Relaxed point defects in Sr2Al2O5 (Ima2)

Each is one defect in a periodic cell, named by the atoms that it adds and removes. Nearby atoms may have rearranged, and its site needn't be the most stable one. Unless it was free, the lattice is the bulk crystal's, which may come from another functional.

One interstitial N atom (Al20NO50Sr20, charge +3), loosely relaxed in r2SCAN:
91
Lattice="-7.4335 2.7735 8.1345 7.4335 2.7735 8.1345 -7.4335 8.3206 -2.7115" pbc="T T T"
Sr -5.73 5.484 0.007
Al -7.388 8.321 0.048
O -2.896 3.797 0.128
O -5.465 8.541 0.099
N -1.804 3.055 0.394
O 0.078 1.439 1.373
O -7.307 6.859 1.504
O -3.683 6.988 1.507
O -7.488 9.713 1.474
O -10.986 9.589 1.641
O -1.898 5.256 2.597
O -5.213 5.138 2.702
Sr -1.758 8.416 2.685
Al -7.04 5.452 2.758
Al -3.574 5.806 2.812
Sr -9.055 8.239 2.767
Sr -5.624 8.291 2.759
Al -0.14 5.71 2.937
Sr -1.816 2.733 3.093
O -7.189 6.865 4.145
O -7.38 9.734 4.092
O -0.019 4.066 4.159
O -3.629 6.854 4.203
O -0.209 6.979 4.209
O -10.807 10.098 4.285
O -3.305 3.95 4.81
O 2.243 2.578 5.342
Al 3.833 3.349 5.436
Sr -5.463 5.305 5.372
Al -7.265 8.372 5.429
Al -10.835 8.707 5.405
Al -3.91 2.507 5.505
Al 0.359 2.731 5.495
Sr -8.938 5.623 5.486
Sr 1.656 5.637 5.492
Al -3.73 7.944 5.543
O -9.175 8.133 5.527
Al -0.371 8.378 5.517
O -5.33 8.639 5.465
Sr -13.093 10.811 5.476
Sr -5.687 11.067 5.515
O -5.617 2.73 5.587
Sr -1.699 5.484 5.589
O -2.19 8.75 5.565
O -7.534 4.064 6.799
O 0.1 4.073 6.794
O -0.127 7.012 6.827
O -11.255 9.529 6.898
O -7.373 9.729 6.867
O 0.115 9.674 6.852
O 3.826 4.154 6.982
O -6.993 6.741 6.959
O -3.718 7.054 7.035
Al -6.9 5.177 8.001
O -5.111 4.958 8.139
Sr -9.166 8.759 8.149
O -1.883 10.953 8.133
O -9.721 11.469 8.086
O -1.952 5.274 8.184
Al -0.029 5.582 8.246
O 1.834 5.767 8.161
Sr -5.626 8.437 8.187
Al -11.275 10.722 8.193
O -5.301 10.867 8.203
Al -7.178 11.123 8.222
Sr -1.556 2.848 8.297
Sr 5.732 2.851 8.27
Al 3.399 5.152 8.301
Al -3.6 5.851 8.28
Sr -1.723 8.427 8.287
Al -3.599 11.327 8.385
O -8.238 6.529 8.819
O -7.353 12.415 9.549
O 0.171 4.15 9.595
O -0.122 6.967 9.588
O -7.5 9.733 9.563
O 3.738 4.272 9.741
O -3.697 6.651 9.822
O -3.425 9.46 9.985
Al -4.038 8.065 10.815
O -5.803 8.154 10.782
Sr -5.716 5.458 10.935
Sr -1.651 5.499 10.92
Sr -5.667 10.984 10.945
Sr 1.751 5.471 11.011
O -0.031 6.967 12.228
O -7.455 12.395 12.316
O -3.544 7.45 12.389
O -4.712 10.466 13.157
O -2.043 5.338 13.517
Al -0.029 5.428 13.643

One interstitial C atom (Al20CO50Sr20, charge +2), loosely relaxed in r2SCAN:
91
Lattice="-7.4335 2.7735 8.1345 7.4335 2.7735 8.1345 -7.4335 8.3206 -2.7115" pbc="T T T"
O -2.118 3.075 0.009
Sr -5.77 5.508 0.01
Al -7.329 8.282 -0.007
O -5.301 8.531 0.036
O 0.023 1.344 1.337
O -7.376 6.984 1.324
O -3.581 7.021 1.648
Sr -1.502 2.61 2.584
O -5.64 5.416 2.605
Sr -9.072 8.271 2.708
Sr -5.755 8.321 2.732
Sr -1.695 8.337 2.753
Al -4.034 5.905 2.863
O -2.633 4.738 3.04
C -3.431 4.109 3.894
O -0.066 6.857 4.037
O -7.502 9.78 4.023
O -0.031 1.403 4.09
O 0.203 4.144 4.062
O -7.352 6.961 4.082
O -3.769 6.665 4.381
O -11.032 10.21 4.414
O -2.768 3.463 4.836
O -9.498 8.095 5.328
O 2.193 2.45 5.355
Al 0.372 2.764 5.405
O -5.608 2.901 5.436
Sr -5.82 5.442 5.406
Al -7.422 8.335 5.402
Al 0.058 8.35 5.405
O -5.369 8.632 5.38
O -2.104 8.571 5.375
Sr -1.661 11.019 5.447
Al -4.012 2.319 5.516
Sr -1.585 5.637 5.494
Sr 1.755 5.663 5.485
Al -3.749 7.97 5.542
Al -11.114 8.764 5.461
Sr -5.741 11.06 5.508
Al 3.775 3.18 5.572
O 0.132 4.142 6.717
O -7.576 4.163 6.798
O -7.311 6.938 6.786
O -0.041 6.979 6.758
O -7.54 9.696 6.786
O 0.148 9.695 6.772
O -11.158 9.332 7.095
O 3.717 3.805 7.202
O -3.718 7.314 7.155
O -2.099 5.241 7.989
O -5.325 5.26 8.049
O -2.107 10.886 8.041
Sr -5.766 2.799 8.121
Al -7.33 5.531 8.096
Al 0.027 5.568 8.141
O 2.079 5.836 8.091
Sr -9.094 8.251 8.11
Sr -5.753 8.386 8.091
Sr -1.672 8.422 8.107
O -5.349 10.811 8.099
Al -7.48 11.085 8.136
O -9.518 11.332 8.083
Sr -1.602 2.839 8.182
Al -3.7 5.932 8.221
Al -11.114 10.629 8.24
Al 3.702 5.174 8.304
Al -3.741 11.496 8.273
O 0.098 4.179 9.474
O -7.294 6.912 9.524
O -0.174 6.916 9.453
O -7.559 9.63 9.528
O -7.388 12.417 9.469
O -3.681 6.54 9.864
O -3.726 12.045 9.943
O 3.666 4.591 9.954
Sr -5.663 5.426 10.814
Al -7.091 8.285 10.849
Al -0.096 8.335 10.823
O -5.269 8.591 10.765
O -2.07 8.615 10.766
Sr -5.833 11.023 10.805
Sr -1.671 5.463 10.853
Sr 1.588 5.654 10.868
Al -3.658 7.911 10.957
O -0.189 6.944 12.207
O -7.383 12.447 12.215
O -3.689 7.307 12.597
O -5.304 10.883 13.378
O -2.074 5.245 13.531
Al -0.087 5.517 13.562
Sr -1.676 8.417 13.6

One interstitial C atom (Al20CO50Sr20, charge +4), loosely relaxed in r2SCAN:
91
Lattice="-7.4335 2.7735 8.1345 7.4335 2.7735 8.1345 -7.4335 8.3206 -2.7115" pbc="T T T"
O -2.06 2.952 -0.062
Al -7.315 8.285 -0.053
O -5.32 8.535 -0.117
O -7.448 9.676 1.324
O -0.04 1.375 1.359
O -7.254 6.873 1.351
O -3.716 7.236 1.673
O -5.265 5.15 2.607
O -2.166 5.152 2.608
Sr -8.941 8.247 2.604
Sr -5.663 8.473 2.646
Sr -1.769 8.467 2.648
Sr -1.669 2.707 2.693
Al -7.053 5.488 2.697
Al -0.377 5.488 2.697
Al -3.716 5.911 2.798
O 0.008 4.157 4.032
O -7.193 6.875 4.02
O -0.237 6.872 4.02
O -7.511 9.66 4.043
O -3.717 6.561 4.423
O -11.15 10.156 4.527
O -9.896 7.591 4.866
O 2.135 2.649 5.278
O -5.337 2.915 5.316
O -2.098 2.918 5.318
Al -7.129 8.304 5.344
Al -0.303 8.302 5.344
O -5.307 8.629 5.326
O -2.126 8.627 5.326
Al -0.096 2.733 5.397
Al -11.149 8.696 5.423
Al -3.717 2.24 5.532
Sr -5.663 5.398 5.456
Sr -1.769 5.403 5.456
Sr -8.839 5.467 5.536
Sr 1.413 5.459 5.532
Al -3.717 7.936 5.51
Sr -5.796 11.074 5.456
Sr -1.633 11.073 5.458
Al 3.728 3.325 5.611
O -7.27 6.935 6.733
O -0.159 6.932 6.731
O -7.579 9.62 6.72
O 0.147 9.618 6.72
O -7.395 4.097 6.804
O -0.036 4.095 6.8
O -11.151 9.173 7.08
O -3.717 7.361 7.159
O 3.72 3.63 7.323
O -9.551 11.311 8.017
Sr -5.767 2.829 8.135
Sr -1.667 2.83 8.136
O 2.059 5.723 8.071
Sr -9.106 8.162 8.098
Sr 1.674 8.161 8.099
Sr -5.826 8.395 8.105
Sr -1.608 8.394 8.106
O -5.364 10.793 8.085
O -2.056 10.799 8.086
Al -7.56 11.058 8.082
O -5.302 5.316 8.181
O -2.131 5.316 8.179
Al -7.36 5.522 8.181
Al -0.066 5.522 8.178
Al -3.716 5.986 8.19
Al -11.152 10.599 8.167
Al 3.717 5.093 8.284
Al -3.712 11.414 8.286
O 0.041 4.148 9.493
O -7.317 6.929 9.503
O -0.115 6.928 9.501
O -7.613 9.648 9.483
O -7.422 12.446 9.456
O -3.714 6.903 9.842
O 3.718 4.51 9.948
O -3.714 11.864 9.998
C -3.728 8.046 10.404
O -2.641 8.658 10.744
Sr -5.923 11.021 10.736
Sr 1.67 5.478 10.831
O -4.825 8.628 10.756
Sr -5.781 5.49 10.885
Sr -1.651 5.492 10.879
O -0.009 6.934 12.164
O -7.356 12.43 12.177
Al -3.714 9.295 12.312
O -3.708 7.72 12.99
O -4.966 10.362 12.998
O -2.101 5.433 13.425
Al 0.075 5.506 13.533

One interstitial C atom (Al20CO50Sr20, atomic moments summing to 1.2 μB), loosely relaxed in r2SCAN:
91
Lattice="-7.4335 2.7735 8.1345 7.4335 2.7735 8.1345 -7.4335 8.3206 -2.7115" pbc="T T T"
O -2.134 3.089 -0.046
Sr -5.725 5.519 0.026
Al -7.409 8.317 0.015
O -5.332 8.569 -0.022
O -0.091 1.381 1.35
O -7.328 6.954 1.353
O -3.691 7.039 1.622
O -5.454 5.344 2.64
Sr -1.622 2.844 2.668
O -1.918 5.372 2.657
Al -7.389 5.536 2.696
Sr -5.656 8.221 2.743
Sr -9.057 8.258 2.712
Sr -1.747 8.271 2.74
Al -3.69 5.728 2.895
O -7.492 9.756 4.033
O -0.082 1.404 4.078
C -3.596 3.98 4.142
O 0.172 4.12 4.093
O -7.31 6.926 4.073
O -0.088 6.922 4.079
O -3.731 6.759 4.327
O -11.062 10.197 4.425
O -2.68 3.454 5.038
O 2.19 2.408 5.333
O -9.497 8.086 5.299
Al 0.358 2.721 5.4
Sr -5.763 5.417 5.408
Sr -1.627 5.612 5.441
Sr 1.701 5.677 5.409
Al -7.404 8.328 5.408
Al -0.026 8.35 5.42
O -5.367 8.63 5.412
O -2.1 8.592 5.446
Al -4.017 2.34 5.517
O -5.658 2.835 5.512
Al 3.759 3.163 5.539
Al -11.111 8.758 5.458
Sr -5.725 11.049 5.519
Sr -1.692 11.032 5.48
Al -3.743 7.971 5.56
O 0.154 4.125 6.733
O -7.629 4.165 6.794
O -7.323 6.938 6.765
O -0.06 6.966 6.773
O -7.555 9.706 6.774
O 0.121 9.691 6.797
O -11.147 9.357 7.079
O 3.716 3.783 7.165
O -3.728 7.294 7.166
O -5.293 5.202 8.031
O -2.068 5.271 8.027
Sr -5.803 2.791 8.141
Sr -1.623 2.847 8.143
Al -7.454 5.542 8.095
Al 0.044 5.565 8.123
O 2.089 5.824 8.076
Sr -5.771 8.371 8.137
O -5.297 10.779 8.081
O -2.067 10.841 8.108
Al -7.497 11.093 8.14
O -9.546 11.361 8.06
Al -3.697 5.911 8.232
Sr -9.127 8.286 8.152
Sr -1.667 8.384 8.157
Al -11.148 10.656 8.234
Al 3.706 5.154 8.257
Al -3.701 11.469 8.28
O 0.111 4.171 9.475
O -7.304 6.89 9.459
O -0.11 6.92 9.472
O -7.535 9.712 9.466
O -7.393 12.432 9.462
O 3.713 4.489 9.869
O -3.708 6.53 9.872
O -3.737 12.054 9.936
Sr -5.74 5.455 10.781
Sr -1.663 5.485 10.838
Al -7.436 8.296 10.828
O -5.366 8.556 10.78
O -2.132 8.616 10.765
Sr -5.856 10.998 10.827
Sr 1.65 5.619 10.878
Al -3.731 7.918 10.952
O -0.152 6.942 12.195
O -7.446 12.447 12.232
O -3.714 7.312 12.597
O -5.287 10.866 13.387
O -2.091 5.23 13.486
Sr -1.668 8.422 13.537
Al -0.108 5.485 13.572

One interstitial C atom (Al20CO50Sr20, charge -2, atomic moments summing to 1.1 μB), loosely relaxed in r2SCAN:
91
Lattice="-7.4335 2.7735 8.1345 7.4335 2.7735 8.1345 -7.4335 8.3206 -2.7115" pbc="T T T"
O -2.093 3.086 -0.064
O -5.314 8.564 -0.067
Sr -5.773 5.519 0.002
Al -7.467 8.314 -0.006
O -0.129 1.388 1.349
O -7.386 6.959 1.332
O -7.486 9.66 1.328
O -3.719 7.042 1.636
O -5.539 5.405 2.587
O -1.907 5.404 2.59
Al -7.427 5.558 2.685
Sr -5.685 8.245 2.701
Sr -1.758 8.242 2.711
Sr -9.092 8.338 2.745
Sr -1.673 2.872 2.76
Al -3.724 5.677 2.887
C -3.724 4.039 4.101
O 0.157 4.155 4.059
O -7.312 6.918 4.082
O -0.126 6.914 4.08
O -7.393 9.66 4.094
O -3.724 6.719 4.334
O -11.161 10.195 4.426
O 2.123 2.439 5.343
O -9.58 8.054 5.281
Al -3.723 2.537 5.436
Al 0.051 2.705 5.43
Sr -5.76 5.362 5.401
Sr -1.683 5.366 5.388
Sr 1.656 5.652 5.424
Al -7.292 8.31 5.414
Al -0.123 8.309 5.413
O -2.114 8.605 5.45
O -5.611 2.798 5.508
O -1.832 2.799 5.513
Al 3.71 3.156 5.529
O -5.325 8.609 5.454
Al -11.171 8.763 5.454
Sr -1.707 11.039 5.452
Sr -5.732 11.052 5.457
Al -3.72 7.921 5.564
O -7.623 4.155 6.787
O 0.175 4.16 6.793
O -7.298 6.938 6.766
O -0.151 6.933 6.769
O -7.524 9.686 6.779
O 0.078 9.688 6.783
O -11.157 9.307 7.102
O 3.72 3.799 7.155
O -3.718 7.262 7.181
Sr -5.816 2.775 8.099
Sr -1.634 2.762 8.095
O -5.317 5.201 8.052
O -2.104 5.211 8.056
Al -7.466 5.541 8.116
Al -0.047 5.537 8.115
O 2.148 5.893 8.057
Sr -9.107 8.294 8.135
O -5.321 10.814 8.058
O -2.114 10.818 8.063
Al -7.431 11.087 8.127
O -9.548 11.326 8.064
Al 3.732 5.18 8.242
Sr -5.751 8.382 8.161
Sr -1.693 8.387 8.157
Al -11.152 10.629 8.231
Al -3.716 5.886 8.256
Al -3.719 11.5 8.266
O 0.111 4.163 9.481
O -7.284 6.899 9.462
O -0.163 6.896 9.46
O -7.494 9.732 9.464
O -7.391 12.434 9.459
O 3.718 4.514 9.849
O -3.718 6.532 9.89
O -3.72 12.121 9.89
Sr -5.772 5.441 10.843
Al -7.446 8.33 10.82
O -5.322 8.623 10.771
O -2.118 8.621 10.773
Sr -1.675 5.441 10.857
Sr 1.664 5.647 10.878
Sr -5.787 11.114 10.868
Al -3.721 7.931 10.965
O -0.164 6.929 12.19
O -7.484 12.435 12.222
O -3.723 7.326 12.606
O -5.345 10.853 13.426
O -2.144 5.202 13.467
Sr -1.664 8.425 13.54
Al -0.055 5.477 13.563

One interstitial C atom (Al20CO50Sr20, charge -4), loosely relaxed in r2SCAN:
91
Lattice="-7.4335 2.7735 8.1345 7.4335 2.7735 8.1345 -7.4335 8.3206 -2.7115" pbc="T T T"
O -2.138 3.134 -0.069
O -5.304 8.575 -0.055
Sr -5.741 5.561 0.039
Al -7.479 8.323 -0.006
O -7.42 6.975 1.321
O -7.452 9.655 1.317
O -0.149 1.389 1.356
O -3.72 6.875 1.5
O -5.605 5.489 2.579
O -1.834 5.489 2.579
Al -7.439 5.577 2.689
Sr -5.655 8.185 2.69
Sr -1.784 8.185 2.689
Sr -9.073 8.383 2.744
Sr -1.76 2.958 2.861
Al -3.719 5.636 2.988
O 0.202 4.166 4.059
O -7.32 6.937 4.098
O -0.12 6.939 4.099
O -3.719 7.065 4.086
O -7.311 9.651 4.109
C -3.719 4.135 4.175
O -11.152 10.254 4.372
O -9.568 8.082 5.244
O 2.147 2.422 5.328
Al -3.72 2.642 5.351
Al 0.103 2.681 5.433
Sr -5.71 5.296 5.376
Sr -1.729 5.295 5.38
Sr 1.649 5.682 5.408
Al -7.264 8.315 5.429
Al -0.18 8.316 5.43
Al -11.149 8.811 5.379
O -5.714 2.718 5.548
O -1.725 2.718 5.548
Al 3.713 3.167 5.514
Al -3.72 7.944 5.54
Sr -5.716 11.066 5.489
Sr -1.723 11.07 5.487
O -5.326 8.636 5.55
O -2.115 8.637 5.552
O -7.667 4.17 6.806
O 0.229 4.17 6.806
O -7.317 6.953 6.784
O -0.121 6.954 6.783
O -7.529 9.699 6.789
O 0.091 9.699 6.787
O -11.152 9.373 7.008
O 3.712 3.835 7.126
O -3.721 7.164 7.097
Sr -5.827 2.764 8.071
Sr -1.61 2.766 8.072
O -5.349 5.193 8.103
O -2.102 5.186 8.102
Al -7.468 5.55 8.13
Al 0.045 5.551 8.131
O 2.122 5.902 8.07
O -5.313 10.792 8.075
O -2.126 10.791 8.075
Al -7.395 11.096 8.129
O -9.566 11.347 8.082
Al 3.711 5.195 8.246
Al -3.723 5.844 8.229
Sr -9.13 8.333 8.174
Sr -5.746 8.357 8.158
Sr -1.693 8.354 8.159
Al -11.152 10.619 8.202
Al -3.719 11.498 8.289
O 0.144 4.163 9.491
O -7.284 6.907 9.461
O -0.155 6.906 9.461
O -7.452 9.749 9.457
O -7.42 12.43 9.452
O 3.714 4.438 9.801
O -3.721 6.569 9.844
O -3.719 12.108 9.91
Sr -5.791 5.445 10.822
Sr -1.648 5.445 10.818
Al -7.434 8.35 10.824
O -5.316 8.642 10.768
O -2.123 8.642 10.768
Sr -5.799 11.156 10.881
Sr 1.755 5.731 10.998
Al -3.72 7.945 10.951
O -0.208 6.938 12.193
O -7.561 12.424 12.244
O -3.719 7.333 12.588
O -5.292 10.849 13.376
O -2.153 5.196 13.463
Sr -1.655 8.455 13.545
Al -0.108 5.455 13.567

One interstitial C atom (Al20CO50Sr20, charge -3, atomic moments summing to 0.6 μB), loosely relaxed in r2SCAN:
91
Lattice="-7.4335 2.7735 8.1345 7.4335 2.7735 8.1345 -7.4335 8.3206 -2.7115" pbc="T T T"
O -2.132 3.12 -0.06
Sr -5.734 5.551 0.035
Al -7.462 8.317 -0.003
O -5.307 8.578 -0.046
O -7.387 6.962 1.331
O -7.468 9.66 1.319
O -0.145 1.393 1.357
O -3.719 6.876 1.504
O -5.568 5.433 2.63
O -1.871 5.434 2.631
Al -7.424 5.566 2.699
Sr -5.662 8.213 2.705
Sr -1.778 8.213 2.704
Sr -9.076 8.361 2.738
Sr -1.729 2.901 2.811
Al -3.719 5.673 2.957
O 0.184 4.165 4.063
O -7.315 6.935 4.098
O -0.125 6.936 4.1
O -3.72 7.051 4.099
O -7.36 9.668 4.1
C -3.719 4.126 4.173
O -11.151 10.231 4.369
O 2.139 2.425 5.334
O -9.559 8.078 5.258
Al -3.718 2.599 5.372
Al 0.074 2.701 5.424
Sr -5.723 5.36 5.406
Sr -1.716 5.358 5.41
Sr 1.659 5.668 5.406
Al -7.298 8.323 5.426
Al -0.149 8.323 5.427
Al -11.148 8.796 5.389
O -5.659 2.78 5.498
O -1.779 2.78 5.497
Al 3.713 3.16 5.514
Al -3.721 7.966 5.535
O -5.339 8.64 5.527
O -2.102 8.64 5.529
Sr -5.727 11.065 5.476
Sr -1.713 11.068 5.475
O -7.642 4.174 6.798
O 0.204 4.174 6.799
O -7.316 6.946 6.78
O -0.122 6.947 6.78
O -7.541 9.699 6.79
O 0.102 9.698 6.789
O -11.151 9.381 7.009
O 3.712 3.829 7.126
O -3.721 7.17 7.084
Sr -5.812 2.775 8.079
Sr -1.626 2.778 8.079
O -5.344 5.2 8.093
O -2.107 5.194 8.091
Al -7.469 5.55 8.13
Al 0.046 5.552 8.131
O 2.118 5.89 8.078
O -5.322 10.79 8.079
O -2.116 10.79 8.078
Al -7.413 11.091 8.133
O -9.562 11.351 8.09
Al 3.712 5.183 8.244
Al -3.723 5.86 8.23
Sr -9.137 8.323 8.171
Sr -5.752 8.356 8.16
Sr -1.689 8.354 8.161
Al -11.152 10.626 8.205
Al -3.719 11.482 8.282
O 0.14 4.167 9.493
O -7.299 6.905 9.468
O -0.14 6.905 9.467
O -7.485 9.736 9.467
O -7.405 12.434 9.455
O 3.714 4.439 9.808
O -3.721 6.581 9.838
O -3.719 12.102 9.903
Sr -5.781 5.455 10.83
Sr -1.659 5.455 10.827
Al -7.449 8.339 10.834
O -5.323 8.639 10.773
O -2.118 8.639 10.772
Sr 1.724 5.674 10.949
Al -3.72 7.95 10.95
Sr -5.795 11.134 10.874
O -0.19 6.938 12.198
O -7.512 12.441 12.236
O -3.719 7.321 12.58
O -5.298 10.843 13.389
O -2.145 5.199 13.469
Sr -1.665 8.442 13.543
Al -0.08 5.474 13.559

One interstitial C atom (Al20CO50Sr20, charge -1, atomic moments summing to 0.5 μB), loosely relaxed in r2SCAN:
91
Lattice="-7.4335 2.7735 8.1345 7.4335 2.7735 8.1345 -7.4335 8.3206 -2.7115" pbc="T T T"
O -2.143 3.118 -0.049
Sr -5.71 5.526 0.042
Al -7.408 8.315 0.023
O -5.328 8.556 0.006
O -0.098 1.382 1.358
O -7.325 6.951 1.367
O -3.696 6.912 1.567
O -1.842 5.4 2.633
Sr -1.634 2.879 2.698
O -5.447 5.318 2.701
Al -7.369 5.538 2.71
Sr -5.628 8.181 2.749
Sr -1.766 8.219 2.727
Sr -9.08 8.297 2.705
Al -3.635 5.649 2.97
O -7.478 9.756 4.021
O -0.069 1.401 4.071
O 0.233 4.123 4.071
O -7.306 6.928 4.078
O -0.09 6.931 4.091
O -3.705 6.875 4.238
C -3.581 3.977 4.279
O -11.082 10.232 4.359
O -2.442 3.355 5.057
O 2.194 2.39 5.343
O -9.49 8.11 5.275
Al -4.021 2.458 5.413
Al 0.359 2.728 5.385
Sr -5.752 5.359 5.412
Sr -1.65 5.564 5.409
Sr 1.691 5.689 5.411
Al -7.402 8.332 5.402
Al -0.109 8.343 5.438
O -5.37 8.641 5.427
Al -11.104 8.8 5.4
Sr -13.244 11.077 5.408
Al 3.749 3.167 5.539
O -2.108 8.609 5.51
Sr -1.703 11.049 5.505
Sr -5.746 11.062 5.506
O -5.75 2.736 5.565
Al -3.746 7.975 5.555
O 0.164 4.136 6.729
O -7.661 4.174 6.805
O -7.324 6.935 6.759
O -0.075 6.965 6.783
O -7.569 9.712 6.762
O 0.116 9.688 6.812
O -11.147 9.394 7.021
O -3.745 7.257 7.139
O 3.715 3.798 7.163
O -5.273 5.157 8.039
O -2.057 5.279 8.047
O -5.294 10.783 8.039
Sr -1.631 2.85 8.101
Al -7.481 5.545 8.098
Al 0.044 5.57 8.128
O 2.092 5.837 8.081
Sr -5.776 8.379 8.125
O -2.074 10.834 8.12
Al -7.501 11.093 8.13
O -9.563 11.36 8.082
Al -3.696 5.896 8.226
Sr -9.133 8.312 8.162
Sr -1.673 8.377 8.179
Al -11.152 10.626 8.235
Al 3.705 5.166 8.262
Al -3.705 11.481 8.287
O -7.284 6.882 9.446
O 0.108 4.179 9.48
O -0.103 6.924 9.485
O -7.505 9.728 9.451
O -7.425 12.423 9.454
O 3.73 4.499 9.869
O -3.713 6.553 9.854
O -3.768 12.051 9.934
Sr -5.737 5.441 10.769
Sr -1.665 5.487 10.838
Al -7.405 8.309 10.821
O -5.367 8.585 10.767
O -2.152 8.644 10.767
Sr 1.676 5.612 10.933
Al -3.743 7.935 10.948
Sr -5.849 11.054 10.852
O -0.173 6.943 12.201
O -7.526 12.425 12.256
O -3.725 7.31 12.588
O -5.259 10.858 13.374
O -2.113 5.213 13.484
Sr -1.675 8.435 13.528
Al -0.144 5.461 13.587

One interstitial C atom (Al20CO50Sr20, charge +1, atomic moments summing to 0.6 μB), loosely relaxed in r2SCAN:
91
Lattice="-7.4335 2.7735 8.1345 7.4335 2.7735 8.1345 -7.4335 8.3206 -2.7115" pbc="T T T"
O -2.111 3.062 0
Sr -5.756 5.525 0.02
Al -7.344 8.289 0.004
O -5.307 8.532 0.04
O -0.011 1.347 1.348
O -7.372 6.983 1.335
O -3.588 6.957 1.603
Sr -1.591 2.629 2.636
O -5.617 5.42 2.617
Sr -9.077 8.281 2.712
Sr -5.726 8.285 2.748
Sr -1.721 8.313 2.755
Al -3.971 5.848 2.89
O -2.529 4.807 3.028
C -3.42 4.059 3.891
O -0.072 6.869 4.044
O -7.496 9.777 4.03
O -0.045 1.4 4.09
O 0.238 4.144 4.067
O -7.341 6.961 4.093
O -3.794 6.83 4.292
O -11.044 10.181 4.376
O -2.684 3.515 4.99
O 2.195 2.426 5.34
O -9.504 8.08 5.322
Al 0.368 2.759 5.403
Sr -5.775 5.433 5.401
Al -7.42 8.34 5.416
Al 0.023 8.351 5.417
O -2.092 8.594 5.417
O -5.376 8.672 5.436
Al -11.115 8.764 5.442
Al -3.968 2.382 5.469
O -5.61 2.885 5.452
Al 3.771 3.171 5.537
Sr -1.638 5.647 5.467
Sr 1.742 5.669 5.48
Al -3.751 8.011 5.548
Sr -1.677 11.04 5.463
Sr -5.732 11.083 5.522
O 0.143 4.145 6.725
O -7.581 4.158 6.801
O -7.316 6.933 6.792
O -0.049 6.977 6.764
O -7.567 9.7 6.793
O 0.143 9.698 6.781
O 3.714 3.817 7.146
O -3.725 7.281 7.129
O -11.154 9.365 7.06
O -2.087 5.255 8.017
Sr -5.769 2.785 8.115
O -5.324 5.242 8.06
Al -7.369 5.529 8.107
Al 0.027 5.572 8.135
O 2.098 5.858 8.081
Sr -9.117 8.253 8.144
Sr -5.769 8.367 8.098
Sr -1.666 8.399 8.122
O -5.377 10.782 8.127
O -2.118 10.837 8.071
Al -7.474 11.081 8.143
O -9.529 11.35 8.091
Sr -1.619 2.845 8.157
Al -3.701 5.921 8.223
Al -11.119 10.629 8.239
Al 3.708 5.164 8.265
Al -3.756 11.453 8.269
O 0.106 4.181 9.475
O -7.303 6.907 9.525
O -0.151 6.917 9.458
O -7.573 9.629 9.537
O -7.386 12.419 9.469
O 3.648 4.444 9.84
O -3.689 6.55 9.858
O -3.728 12.073 9.905
Sr -5.687 5.421 10.806
Sr -1.659 5.469 10.843
Al -0.065 8.334 10.826
O -5.278 8.604 10.759
O -2.071 8.615 10.77
Sr -5.825 11.05 10.822
Sr 1.656 5.654 10.879
Al -7.115 8.283 10.858
Al -3.666 7.919 10.95
O -0.173 6.942 12.204
O -7.406 12.446 12.221
O -3.695 7.312 12.584
O -5.305 10.877 13.385
O -2.078 5.233 13.507
Al -0.08 5.51 13.56
Sr -1.663 8.409 13.587

One interstitial C atom (Al20CO50Sr20, charge +3, atomic moments summing to 0.6 μB), loosely relaxed in r2SCAN:
91
Lattice="-7.4335 2.7735 8.1345 7.4335 2.7735 8.1345 -7.4335 8.3206 -2.7115" pbc="T T T"
O -2.065 2.95 -0.067
O -5.313 8.538 -0.123
Al -7.312 8.296 -0.049
O -7.242 6.88 1.35
O -7.444 9.679 1.331
O -0.028 1.379 1.361
O -3.716 7.228 1.655
O -5.266 5.147 2.599
O -2.164 5.148 2.599
Sr -8.957 8.225 2.607
Sr -5.661 8.471 2.645
Sr -1.771 8.467 2.646
Sr -1.66 2.703 2.689
Al -7.058 5.491 2.701
Al -0.372 5.49 2.701
Al -3.716 5.906 2.781
O -0.002 4.158 4.037
O -7.165 6.878 4.027
O -0.266 6.876 4.026
O -7.514 9.657 4.049
O -3.717 6.585 4.389
O -11.15 10.123 4.523
O -9.904 7.553 4.842
O 2.127 2.644 5.306
O -5.33 2.927 5.326
O -2.104 2.927 5.326
O -5.299 8.644 5.332
O -2.133 8.642 5.332
Al -0.097 2.734 5.402
Al -7.114 8.307 5.357
Al -0.317 8.305 5.357
Al -11.15 8.642 5.402
Al -3.717 2.237 5.535
Sr -5.647 5.408 5.475
Sr -1.785 5.411 5.475
Sr -8.841 5.479 5.531
Sr 1.412 5.472 5.528
Al -3.716 7.935 5.505
Sr -5.81 11.082 5.456
Sr -1.621 11.082 5.459
Al 3.725 3.323 5.641
O -7.248 6.94 6.743
O -0.182 6.939 6.741
O -7.574 9.621 6.725
O 0.141 9.62 6.726
O -7.385 4.097 6.805
O -0.047 4.095 6.802
O -3.716 7.281 7.112
O -11.15 9.161 7.061
O 3.719 3.593 7.365
O -9.554 11.313 8.012
Sr -5.754 2.817 8.139
Sr -1.679 2.818 8.14
O 2.063 5.719 8.066
Sr -9.096 8.153 8.092
Sr 1.663 8.152 8.092
O -5.382 10.823 8.071
O -2.049 10.824 8.071
Al -7.556 11.07 8.085
O -5.304 5.299 8.185
O -2.129 5.299 8.184
Al -7.321 5.52 8.183
Al -0.106 5.52 8.182
Sr -5.775 8.41 8.151
Sr -1.658 8.409 8.153
Al -11.15 10.59 8.151
Al 3.717 5.087 8.285
Al -3.716 5.997 8.26
Al -3.716 11.418 8.28
O 0.03 4.152 9.495
O -7.316 6.93 9.503
O -0.115 6.93 9.503
O -7.624 9.654 9.483
O -7.424 12.451 9.465
O -3.714 6.844 9.884
O 3.717 4.53 9.959
O -3.716 11.882 9.98
C -3.724 8.18 10.128
Sr -5.91 10.999 10.741
Sr 1.66 5.475 10.828
O -4.842 8.657 10.772
O -2.607 8.672 10.762
Sr -5.745 5.534 10.897
Sr -1.685 5.535 10.893
O 0.002 6.935 12.17
Al -3.716 9.209 12.215
O -7.352 12.428 12.184
O -4.962 10.325 12.977
O -3.711 7.716 13.068
O -2.101 5.426 13.45
Al 0.081 5.508 13.538
